Relaxed crystal structures

CeNi2 (Fd-3m), relaxed in PBE:
{"group": "Fd-3m", "origin": 2, "cell": {"a": 7.196}, "sites": [["Ce", "8a", 0.125, 0.125, 0.125], ["Ni", "16d", 0.5, 0.5, 0.5]]}

UNi2 (Fd-3m), relaxed in r2SCAN:
{"group": "Fd-3m", "origin": 2, "cell": {"a": 7.016}, "sites": [["U", "8a", 0.125, 0.125, 0.125], ["Ni", "16d", 0.5, 0.5, 0.5]]}

UNi (Fd-3m), relaxed in r2SCAN:
{"group": "Fd-3m", "origin": 2, "cell": {"a": 6.298}, "sites": [["U", "8a", 0.125, 0.125, 0.125], ["Ni", "8b", 0.375, 0.375, 0.375]]}

PaNi (Fd-3m), relaxed in r2SCAN:
{"group": "Fd-3m", "origin": 2, "cell": {"a": 6.466}, "sites": [["Pa", "8a", 0.125, 0.125, 0.125], ["Ni", "8b", 0.375, 0.375, 0.375]]}

HfNi (Fd-3m), relaxed in r2SCAN:
{"group": "Fd-3m", "origin": 2, "cell": {"a": 6.204}, "sites": [["Hf", "8a", 0.125, 0.125, 0.125], ["Ni", "8b", 0.375, 0.375, 0.375]]}

NpNi (Fd-3m), relaxed in r2SCAN:
{"group": "Fd-3m", "origin": 2, "cell": {"a": 6.21}, "sites": [["Np", "8a", 0.125, 0.125, 0.125], ["Ni", "8b", 0.375, 0.375, 0.375]]}

PuNi (Fd-3m), relaxed in r2SCAN:
{"group": "Fd-3m", "origin": 2, "cell": {"a": 6.256}, "sites": [["Pu", "8a", 0.125, 0.125, 0.125], ["Ni", "8b", 0.375, 0.375, 0.375]]}

NpNi (Fd-3m), no spin, relaxed in r2SCAN:
{"group": "Fd-3m", "origin": 2, "cell": {"a": 6.084}, "sites": [["Np", "8a", 0.125, 0.125, 0.125], ["Ni", "8b", 0.375, 0.375, 0.375]]}
